Relaxed structures from a DFT study of these cases:
- a 2-atom Al cluster on bare WC(0001), ending in W
- a single Al adatom on bare WC(0001), ending in W
- a 3-atom Al cluster on bare WC(0001), ending in W
- a 4-atom Al cluster on bare WC(0001), ending in W
- a 5-atom Al cluster on bare WC(0001), ending in W
- a 6-atom Al cluster on bare WC(0001), ending in W

They can include metastable forms and reference structures, such as a clean host or a free molecule. Learned potentials proposed many of the starting structures, and made any amorphous part.

A slab (Al6C36W48), relaxed in PBEsol with the first 36 atoms held:
90
Lattice="10.0706 0 0 -5.0353 8.7213 0 0 0 27" pbc="T T F"
W 0 0 2
W 5.035 0 2
W 2.518 1.454 2
W 7.553 1.454 2
W 0 2.907 2
W 5.035 2.907 2
W -2.518 4.361 2
W 2.518 4.361 2
W 0 5.814 2
W 5.035 5.814 2
W -2.518 7.268 2
W 2.518 7.268 2
C 1.678 0 3.416
C 6.714 0 3.416
C -0.839 1.454 3.416
C 4.196 1.454 3.416
C 1.678 2.907 3.416
C 6.714 2.907 3.416
C -0.839 4.361 3.416
C 4.196 4.361 3.416
C -3.357 5.814 3.416
C 1.678 5.814 3.416
C -0.839 7.268 3.416
C 4.196 7.268 3.416
W 0 0 4.833
W 5.035 0 4.833
W 2.518 1.454 4.833
W 7.553 1.454 4.833
W 0 2.907 4.833
W 5.035 2.907 4.833
W -2.518 4.361 4.833
W 2.518 4.361 4.833
W 0 5.814 4.833
W 5.035 5.814 4.833
W -2.518 7.268 4.833
W 2.518 7.268 4.833
C 1.679 0.002 6.243
C -0.842 1.456 6.248
C 4.2 1.45 6.25
C 1.678 2.908 6.245
C -0.84 4.362 6.248
C 4.196 4.359 6.246
C -3.355 5.812 6.246
C 1.679 5.815 6.249
C 4.194 7.267 6.245
C 6.713 0.002 6.257
C 6.714 2.905 6.252
C -0.838 7.269 6.253
W 0.002 0.005 7.649
W 5.036 5.811 7.65
W 2.521 1.46 7.652
W 7.55 1.454 7.67
W -0.002 2.908 7.657
W 5.034 2.906 7.664
W 2.517 4.361 7.655
W 7.552 4.357 7.662
W 0 5.81 7.663
W -2.517 7.268 7.652
W 2.518 7.272 7.662
W 0.002 8.717 7.677
C 1.678 0.031 9.051
C 6.702 0.005 9.148
C -0.827 1.457 9.088
C 4.194 1.454 9.102
C 1.679 2.906 9.09
C 6.704 2.919 9.099
C -0.851 4.354 9.091
C 4.193 4.365 9.081
C 1.686 5.809 9.086
C 6.711 5.793 9.083
C -0.855 7.241 9.109
C 4.218 7.266 9.066
W 2.495 1.447 10.43
W 0.008 2.915 10.438
W 5.029 2.917 10.441
W 2.534 4.344 10.435
W 5.031 5.804 10.426
W 2.574 7.235 10.448
W -2.604 7.3 10.421
W -5.023 8.718 10.426
W 7.572 1.51 10.479
W -2.512 4.377 10.458
W 0.029 5.78 10.46
W -0.075 8.703 10.497
Al 8.435 0.034 12.609
Al 6.016 1.203 12.597
Al -1.367 6.644 12.582
Al 1.184 7.029 12.615
Al -0.469 8.406 14.268
Al 2.075 8.501 14.82
